Relaxed structures: P-421c Pd4Se(100) on Fm-3m SrF2(110)

3 cells of Pd4Se(100) on 4 of SrF2(110), with [001] along [001]; the film is strained by +3.6% and +1.7% in the plane and −2.8% along its normal. The learned potential PET-MAD placed the film on the substrate, for up to three pairs of terminations. DFT then relaxed up to 6 Å on each side of the interface, with the rest of the substrate held and the rest of the film rigid, and the same atoms of each slab alone.

The interface (72 F, 60 Pd, 15 Se and 36 Sr atoms), relaxed in r2SCAN+rVV10:
183
Lattice="0 5.7739 0 -16.3309 0 0 0 0 44.8" pbc="T T F"
F -14.289 1.354 7.265
F -10.206 1.354 7.265
F -6.123 1.354 7.265
F -2.04 1.354 7.265
F -14.289 4.419 7.258
F -10.206 4.419 7.258
F -6.123 4.419 7.258
F -2.04 4.419 7.258
Sr -12.248 0 7.393
Sr -8.166 0 7.393
Sr -4.083 0 7.393
Sr 0 0 7.393
Sr -14.291 2.887 9.217
Sr -10.208 2.887 9.217
Sr -6.125 2.887 9.217
Sr -2.042 2.887 9.217
F -12.247 1.447 9.305
F -8.165 1.447 9.305
F -4.082 1.447 9.305
F 0.001 1.447 9.305
F -12.248 4.326 9.303
F -8.165 4.326 9.303
F -4.082 4.326 9.303
F 0.001 4.326 9.303
Sr -12.249 0 11.342
Sr -8.166 0 11.342
Sr -4.083 0 11.342
Sr -0.001 0 11.342
F -14.289 1.446 11.308
F -10.207 1.446 11.308
F -6.124 1.446 11.308
F -2.041 1.446 11.308
F -14.289 4.326 11.306
F -10.206 4.326 11.306
F -6.123 4.326 11.306
F -2.041 4.326 11.306
F -12.248 1.444 13.363
F -8.165 1.444 13.363
F -4.083 1.444 13.363
F 0 1.444 13.363
Sr -14.29 2.887 13.363
Sr -10.207 2.887 13.363
Sr -6.124 2.887 13.363
Sr -2.041 2.887 13.363
F -12.248 4.33 13.363
F -8.165 4.33 13.363
F -4.083 4.33 13.363
F 0 4.33 13.363
Sr -12.248 0 15.404
Sr -8.165 0 15.404
Sr -4.083 0 15.404
Sr 0 0 15.404
F -14.29 1.444 15.404
F -10.207 1.444 15.404
F -6.124 1.444 15.404
F -2.041 1.444 15.404
F -14.29 4.33 15.404
F -10.207 4.33 15.404
F -6.124 4.33 15.404
F -2.041 4.33 15.404
F -12.248 1.444 17.446
F -8.165 1.444 17.446
F -4.083 1.444 17.446
F 0 1.444 17.446
Sr -14.29 2.887 17.446
Sr -10.207 2.887 17.446
Sr -6.124 2.887 17.446
Sr -2.041 2.887 17.446
F -12.248 4.33 17.446
F -8.165 4.33 17.446
F -4.083 4.33 17.446
F 0 4.33 17.446
Sr -16.326 0.009 19.476
Sr -4.06 0.01 19.463
F -10.204 1.436 19.476
F -6.125 1.438 19.468
F -14.282 1.45 19.5
F -2.033 1.458 19.489
F -14.282 4.326 19.497
F -10.21 4.329 19.488
F -6.12 4.341 19.464
F -2.032 4.342 19.491
Sr -12.259 5.772 19.474
Sr -8.165 5.772 19.467
F -12.233 1.433 21.513
F -8.157 1.45 21.505
F -4.066 1.469 21.483
F -0.003 1.488 21.497
Sr -10.199 2.875 21.506
Sr -6.111 2.89 21.465
F -12.253 4.325 21.549
F -8.147 4.344 21.518
F -16.299 4.377 21.536
F -4.093 4.353 21.505
Sr -14.291 2.885 21.579
Sr -2.028 2.929 21.58
F -6.086 1.385 23.434
Sr -8.15 0.035 23.515
Sr -4.002 0.032 23.468
Sr -0.044 0.098 23.489
F -14.258 1.367 23.511
F -10.205 1.397 23.494
F -2.055 1.449 23.534
F -10.144 4.356 23.486
F -6.109 4.375 23.484
F -2.022 4.441 23.511
Sr -12.248 5.764 23.501
F -14.336 4.367 23.626
Pd -5.928 2.994 25.14
Pd -9.933 3.036 25.353
Pd -15.146 3.821 25.657
Pd -13.549 0.666 26.37
Pd -2.659 1.252 26.514
Pd -2.269 4.312 26.453
Pd -4.922 5.06 26.53
Pd -8 1.355 26.586
Pd -10.333 5.416 26.556
Pd -16.263 0.317 26.726
Se -11.424 1.746 26.721
Pd -12.668 3.829 26.7
Pd -7.735 4.319 26.668
Se -0.593 2.637 26.776
Se -5.619 1.499 26.87
Pd -14.809 2.565 28.052
Pd -9.668 2.915 28.059
Pd -4.134 2.937 28.057
Pd -14.436 5.513 28.69
Pd -3.403 5.634 28.734
Pd -0.688 4.471 28.78
Pd -8.854 5.718 28.784
Pd -6.175 4.642 28.876
Pd -11.575 4.778 28.903
Pd -1.131 1.579 29.074
Pd -12.179 1.669 29.077
Pd -6.577 1.668 29.167
Se -13.525 3.635 29.918
Se -8.129 3.597 29.911
Se -2.656 3.589 29.949
Pd -15.015 1.666 30.61
Pd -9.722 1.746 30.569
Pd -4.144 1.687 30.595
Pd -15.548 4.535 31.104
Pd -10.105 4.535 31.104
Pd -4.661 4.535 31.104
Pd -12.83 5.625 31.279
Pd -7.386 5.625 31.279
Pd -1.942 5.625 31.279
Pd -12.292 2.741 31.81
Pd -6.848 2.741 31.81
Pd -1.405 2.741 31.81
Se -16.279 0.744 32.468
Se -10.836 0.744 32.468
Se -5.392 0.744 32.468
Pd -14.818 2.732 33.169
Pd -9.374 2.732 33.169
Pd -3.93 2.732 33.169
Pd -14.292 5.673 33.671
Pd -8.848 5.673 33.671
Pd -3.404 5.673 33.671
Pd -11.604 4.542 33.792
Pd -6.161 4.542 33.792
Pd -0.717 4.542 33.792
Pd -12.037 1.683 34.325
Pd -6.593 1.683 34.325
Pd -1.149 1.683 34.325
Se -13.6 3.684 35.074
Se -8.157 3.684 35.074
Se -2.713 3.684 35.074
Pd -14.9 1.736 35.874
Pd -9.456 1.736 35.874
Pd -4.013 1.736 35.874
Pd -15.57 4.689 36.161
Pd -10.127 4.689 36.161
Pd -4.683 4.689 36.161
Pd -12.809 5.666 36.337
Pd -7.365 5.666 36.337
Pd -1.921 5.666 36.337
Pd -12.059 2.769 36.767
Pd -6.616 2.769 36.767
Pd -1.172 2.769 36.767
Se -10.909 0.763 37.569
Se -5.465 0.763 37.569
Se -0.021 0.763 37.569

The strained slab of P-421c Pd4Se(100) alone (60 Pd and 15 Se atoms), relaxed in r2SCAN+rVV10:
75
Lattice="0 5.7739 0 -16.3309 0 0 0 0 25.6" pbc="T T F"
Pd -14.399 2.472 6.717
Pd -3.848 1.081 7.229
Pd -8.695 1.03 7.315
Pd -7.855 4.212 7.563
Pd -1.46 2.794 7.67
Pd -10.344 3.163 7.712
Pd -4.111 3.996 7.69
Se -5.9 5.597 7.699
Pd -15.462 4.623 7.844
Pd -1.713 5.487 7.837
Se -16.047 1.15 7.877
Pd -6.242 2.196 7.862
Se -10.673 5.548 7.874
Pd -12.799 4.216 8.146
Pd -12.44 1.392 8.201
Pd -14.649 2.484 9.406
Pd -3.354 2.235 9.498
Pd -8.526 2.368 9.505
Pd -8.565 5.475 9.88
Pd -3.315 5.385 9.989
Pd -5.911 0.461 10.059
Pd -0.595 3.955 10.114
Pd -14.186 5.596 10.074
Pd -0.73 1.014 10.188
Pd -11.306 5.764 10.24
Pd -11.336 2.911 10.303
Pd -5.842 3.387 10.251
Se -13.474 3.592 11.264
Se -2.628 3.551 11.328
Se -8.049 3.654 11.365
Pd -9.484 1.578 11.912
Pd -4.097 1.589 11.956
Pd -14.98 1.692 11.956
Pd -15.497 4.523 12.423
Pd -10.053 4.523 12.423
Pd -4.609 4.523 12.423
Pd -12.778 5.613 12.598
Pd -7.335 5.613 12.598
Pd -1.891 5.613 12.598
Pd -12.24 2.729 13.13
Pd -6.797 2.729 13.13
Pd -1.353 2.729 13.13
Se -16.228 0.732 13.787
Se -10.784 0.732 13.787
Se -5.34 0.732 13.787
Pd -14.766 2.72 14.489
Pd -9.322 2.72 14.489
Pd -3.879 2.72 14.489
Pd -14.24 5.66 14.99
Pd -8.796 5.66 14.99
Pd -3.353 5.66 14.99
Pd -11.553 4.53 15.112
Pd -6.109 4.53 15.112
Pd -0.665 4.53 15.112
Pd -11.985 1.67 15.644
Pd -6.542 1.67 15.644
Pd -1.098 1.67 15.644
Se -13.549 3.672 16.393
Se -8.105 3.672 16.393
Se -2.662 3.672 16.393
Pd -14.848 1.724 17.193
Pd -9.405 1.724 17.193
Pd -3.961 1.724 17.193
Pd -15.519 4.676 17.48
Pd -10.075 4.676 17.48
Pd -4.632 4.676 17.48
Pd -12.757 5.654 17.657
Pd -7.314 5.654 17.657
Pd -1.87 5.654 17.657
Pd -12.008 2.757 18.086
Pd -6.564 2.757 18.086
Pd -1.121 2.757 18.086
Se -16.301 0.751 18.888
Se -10.857 0.751 18.888
Se -5.413 0.751 18.888

The interface (72 F, 60 Pd, 15 Se and 36 Sr atoms), relaxed in r2SCAN+rVV10:
183
Lattice="0 5.7739 0 -16.3309 0 0 0 0 43.2" pbc="T T F"
F -14.289 1.354 6.604
F -10.206 1.354 6.604
F -6.123 1.354 6.604
F -2.04 1.354 6.604
F -14.289 4.419 6.596
F -10.206 4.419 6.596
F -6.123 4.419 6.596
F -2.04 4.419 6.596
Sr -12.248 0 6.732
Sr -8.166 0 6.732
Sr -4.083 0 6.732
Sr 0 0 6.732
F -12.247 1.447 8.644
F -8.165 1.447 8.644
F -4.082 1.447 8.644
F 0.001 1.447 8.644
Sr -14.291 2.887 8.556
Sr -10.208 2.887 8.556
Sr -6.125 2.887 8.556
Sr -2.042 2.887 8.556
F -12.248 4.326 8.642
F -8.165 4.326 8.642
F -4.082 4.326 8.642
F 0.001 4.326 8.642
F -14.289 1.446 10.646
F -10.207 1.446 10.646
F -6.124 1.446 10.646
F -2.041 1.446 10.646
F -14.289 4.326 10.645
F -10.206 4.326 10.645
F -6.123 4.326 10.645
F -2.041 4.326 10.645
Sr -12.249 0 10.68
Sr -8.166 0 10.68
Sr -4.083 0 10.68
Sr -0.001 0 10.68
F -12.248 1.444 12.702
F -8.165 1.444 12.702
F -4.083 1.444 12.702
F 0 1.444 12.702
Sr -14.29 2.887 12.702
Sr -10.207 2.887 12.702
Sr -6.124 2.887 12.702
Sr -2.041 2.887 12.702
F -12.248 4.33 12.702
F -8.165 4.33 12.702
F -4.083 4.33 12.702
F 0 4.33 12.702
Sr -12.248 0 14.743
Sr -8.165 0 14.743
Sr -4.083 0 14.743
Sr 0 0 14.743
F -14.29 1.444 14.743
F -10.207 1.444 14.743
F -6.124 1.444 14.743
F -2.041 1.444 14.743
F -14.29 4.33 14.743
F -10.207 4.33 14.743
F -6.124 4.33 14.743
F -2.041 4.33 14.743
F -12.248 1.444 16.784
F -8.165 1.444 16.784
F -4.083 1.444 16.784
F 0 1.444 16.784
Sr -14.29 2.887 16.784
Sr -10.207 2.887 16.784
Sr -6.124 2.887 16.784
Sr -2.041 2.887 16.784
F -12.248 4.33 16.784
F -8.165 4.33 16.784
F -4.083 4.33 16.784
F 0 4.33 16.784
Sr -0.008 0.002 18.814
F -14.312 1.443 18.824
F -10.189 1.428 18.802
F -6.095 1.445 18.839
F -14.309 4.333 18.809
F -10.204 4.335 18.792
F -6.101 4.321 18.83
F -2.043 4.319 18.847
Sr -12.258 5.769 18.789
Sr -8.154 5.768 18.802
Sr -4.072 5.773 18.83
F -2.061 1.457 18.858
F -8.113 1.437 20.848
F -12.253 1.45 20.787
Sr -10.208 2.877 20.837
F -16.329 4.33 20.844
F -12.263 4.318 20.78
F -8.163 4.309 20.788
F -0.047 1.445 20.874
Sr -14.288 2.889 20.902
Sr -6.12 2.901 20.898
F -4.059 4.341 20.868
F -4.071 1.449 20.964
Sr -2.032 2.91 20.956
F -10.207 4.476 22.632
Sr -12.258 0.018 22.728
F -6.155 4.539 22.652
Sr -8.225 0.001 22.774
F -14.271 1.393 22.838
F -10.209 1.407 22.802
F -14.241 4.417 22.807
F -2.038 4.466 22.828
Sr -16.251 5.77 22.799
Sr -4.062 5.773 22.876
F -6.186 1.414 23.152
F -1.982 1.407 23.197
Se -16.271 3.326 25.024
Se -10.877 3.292 25.037
Se -5.214 3.446 25.081
Pd -6.543 1.378 25.526
Pd -1.409 1.423 25.516
Pd -11.954 1.269 25.799
Pd -7.226 4.275 26.15
Pd -12.806 4.183 26.167
Pd -1.893 4.259 26.158
Pd -15.595 5.257 26.35
Pd -10.035 5.162 26.356
Pd -4.6 5.337 26.423
Pd -14.904 2.346 26.709
Pd -9.376 2.401 26.702
Pd -3.997 2.373 26.792
Se -8.018 0.473 27.34
Se -13.542 0.408 27.414
Se -2.538 0.437 27.471
Pd -6.528 2.391 28.103
Pd -1.047 2.385 28.078
Pd -11.987 2.471 28.203
Pd -6.068 5.344 28.718
Pd -0.587 5.332 28.725
Pd -11.499 5.383 28.684
Pd -14.211 4.196 28.797
Pd -8.73 4.23 28.803
Pd -3.293 4.191 28.822
Pd -14.706 1.359 29.347
Pd -9.263 1.352 29.323
Pd -3.823 1.34 29.359
Se -16.206 3.332 30.019
Se -5.32 3.342 30.008
Se -10.716 3.376 30.014
Pd -12.22 1.376 30.664
Pd -6.776 1.376 30.664
Pd -1.332 1.376 30.664
Pd -12.754 4.267 31.196
Pd -7.31 4.267 31.196
Pd -1.867 4.267 31.196
Pd -15.479 5.357 31.371
Pd -10.035 5.357 31.371
Pd -4.591 5.357 31.371
Pd -14.941 2.473 31.902
Pd -9.497 2.473 31.902
Pd -4.054 2.473 31.902
Se -13.426 0.478 32.473
Se -7.982 0.478 32.473
Se -2.538 0.478 32.473
Pd -11.621 3.567 33.538
Pd -6.178 3.567 33.538
Pd -0.734 3.567 33.538
Pd -11.21 0.758 33.597
Pd -5.767 0.758 33.597
Pd -0.323 0.758 33.597
Pd -14.379 4.517 33.885
Pd -8.936 4.517 33.885
Pd -3.492 4.517 33.885
Pd -13.849 1.851 34.328
Pd -8.405 1.851 34.328
Pd -2.962 1.851 34.328
Se -16.09 4.181 35.696
Se -10.646 4.181 35.696
Se -5.202 4.181 35.696
Pd -12.661 5.421 35.806
Pd -7.217 5.421 35.806
Pd -1.774 5.421 35.806
Pd -11.776 2.152 36.056
Pd -6.332 2.152 36.056
Pd -0.889 2.152 36.056
Pd -15.148 0.514 36.227
Pd -9.704 0.514 36.227
Pd -4.261 0.514 36.227
Pd -14.188 3.117 36.591
Pd -8.744 3.117 36.591
Pd -3.301 3.117 36.591

The strained slab of P-421c Pd4Se(100) alone (60 Pd and 15 Se atoms), relaxed in r2SCAN+rVV10:
75
Lattice="0 5.7739 0 -16.3309 0 0 0 0 25.6" pbc="T T F"
Se -16.259 3.309 6.983
Se -10.813 3.31 6.984
Se -5.37 3.311 6.984
Pd -11.981 1.307 7.761
Pd -6.538 1.308 7.76
Pd -1.094 1.305 7.762
Pd -12.729 4.155 8.224
Pd -7.286 4.155 8.223
Pd -1.844 4.153 8.225
Pd -15.525 5.152 8.406
Pd -10.081 5.154 8.406
Pd -4.638 5.154 8.406
Pd -14.904 2.361 8.76
Pd -9.461 2.362 8.761
Pd -4.02 2.361 8.762
Se -13.531 0.405 9.416
Se -8.086 0.406 9.416
Se -2.643 0.405 9.417
Pd -11.987 2.404 10.228
Pd -6.546 2.405 10.228
Pd -1.097 2.404 10.227
Pd -11.5 5.358 10.742
Pd -6.056 5.358 10.742
Pd -0.612 5.358 10.742
Pd -14.191 4.194 10.847
Pd -8.748 4.196 10.848
Pd -3.303 4.194 10.847
Pd -14.713 1.345 11.378
Pd -9.27 1.345 11.378
Pd -3.826 1.345 11.379
Se -16.2 3.354 12.064
Se -10.756 3.354 12.064
Se -5.313 3.353 12.063
Pd -12.233 1.364 12.713
Pd -6.79 1.364 12.713
Pd -1.346 1.364 12.713
Pd -12.768 4.255 13.245
Pd -7.324 4.255 13.245
Pd -1.88 4.255 13.245
Pd -15.492 5.345 13.42
Pd -10.049 5.345 13.42
Pd -4.605 5.345 13.42
Pd -14.955 2.461 13.952
Pd -9.511 2.461 13.952
Pd -4.067 2.461 13.952
Se -13.439 0.466 14.522
Se -7.996 0.466 14.522
Se -2.552 0.466 14.522
Pd -11.224 0.747 15.647
Pd -5.781 0.747 15.647
Pd -0.337 0.747 15.647
Pd -11.635 3.555 15.588
Pd -6.191 3.555 15.588
Pd -0.748 3.555 15.588
Pd -14.393 4.505 15.934
Pd -8.949 4.505 15.934
Pd -3.506 4.505 15.934
Pd -13.863 1.84 16.377
Pd -8.419 1.84 16.377
Pd -2.975 1.84 16.377
Se -16.104 4.169 17.745
Se -10.66 4.169 17.745
Se -5.216 4.169 17.745
Pd -12.675 5.409 17.856
Pd -7.231 5.409 17.856
Pd -1.788 5.409 17.856
Pd -11.79 2.14 18.105
Pd -6.346 2.14 18.105
Pd -0.903 2.14 18.105
Pd -15.162 0.503 18.276
Pd -9.718 0.503 18.276
Pd -4.275 0.503 18.276
Pd -14.202 3.106 18.64
Pd -8.758 3.106 18.64
Pd -3.314 3.106 18.64
